Relaxed point defects in MgZrO3 (R-3)

Each is one defect in a periodic cell, named by the atoms that it adds and removes. Nearby atoms may have rearranged, and its site needn't be the most stable one. Unless it was free, the lattice is the bulk crystal's, which may come from another functional.

Mg in place of one Zr atom (Mg17O48Zr15, charge -2), loosely relaxed in r2SCAN:
80
Lattice="-5.3351 -9.2407 0 -10.6703 0 0 -5.3351 -3.0802 -9.4157" pbc="T T T"
Mg -10.645 -9.286 -9.088
Mg -16.005 -9.24 -9.124
Mg -13.392 -4.62 -9.088
Mg -7.977 -4.574 -9.087
O -14.951 -10.786 -8.253
O -17.87 -9.379 -8.253
O -15.191 -7.555 -8.254
O -9.577 -10.793 -8.244
O -12.537 -9.373 -8.244
O -9.83 -7.537 -8.228
O -12.281 -6.196 -8.226
O -6.953 -6.169 -8.244
O -15.23 -4.788 -8.242
O -9.896 -4.745 -8.225
O -12.519 -2.937 -8.245
O -7.202 -2.898 -8.245
Zr -13.381 -7.731 -7.399
Zr -7.951 -7.722 -7.399
Mg -5.334 -3.077 -7.433
Zr -10.676 -3.024 -7.399
Zr -18.821 -10.858 -6.746
Zr -13.196 -10.872 -6.746
Zr -10.67 -6.163 -6.729
Zr -15.999 -5.993 -6.746
O -16.866 -10.948 -5.915
O -11.434 -10.897 -5.854
O -14.097 -9.133 -5.918
O -8.772 -9.098 -5.879
O -11.732 -7.675 -5.88
O -17.053 -7.643 -5.916
O -14.163 -6.335 -5.878
O -8.83 -6.324 -5.879
O -11.449 -4.486 -5.881
O -6.187 -4.458 -5.85
O -14.389 -3.132 -5.854
O -9.075 -3.05 -5.879
Mg -16.004 -9.241 -5.059
Mg -10.661 -9.231 -5
Mg -13.331 -4.633 -5
Mg -8.015 -4.62 -4.999
Mg -5.336 -3.08 -4.518
Mg -13.344 -7.713 -4.426
Mg -7.99 -7.698 -4.426
Mg -10.678 -3.069 -4.427
O -12.267 -9.238 -3.498
O -6.929 -9.246 -3.516
O -15.214 -7.856 -3.516
O -9.876 -7.85 -3.511
O -12.529 -6.003 -3.513
O -7.205 -6.005 -3.497
O -9.603 -4.627 -3.512
O -4.259 -4.63 -3.5
O -12.537 -3.237 -3.498
O -7.215 -3.234 -3.5
O -9.867 -1.377 -3.518
O -4.529 -1.375 -3.502
Zr -10.67 -6.159 -2.717
Zr -5.331 -6.161 -2.725
Zr -8.005 -1.54 -2.724
Zr -2.667 -1.536 -2.724
Zr -16.005 -9.242 -1.977
Zr -10.674 -9.249 -1.983
Zr -13.341 -4.615 -1.982
Zr -7.995 -4.622 -1.982
O -14.139 -9.404 -1.212
O -8.81 -9.4 -1.205
O -11.468 -7.548 -1.203
O -6.127 -7.543 -1.215
O -14.407 -6.153 -1.208
O -9.07 -6.159 -1.202
O -11.473 -4.776 -1.201
O -6.137 -4.782 -1.193
O -8.795 -2.929 -1.209
O -3.461 -2.924 -1.196
O -11.745 -1.537 -1.214
O -6.408 -1.536 -1.193
Mg -13.36 -7.705 -0.271
Mg -7.986 -7.718 -0.271
Mg -10.661 -3.058 -0.271
Mg -5.334 -3.08 -0.283
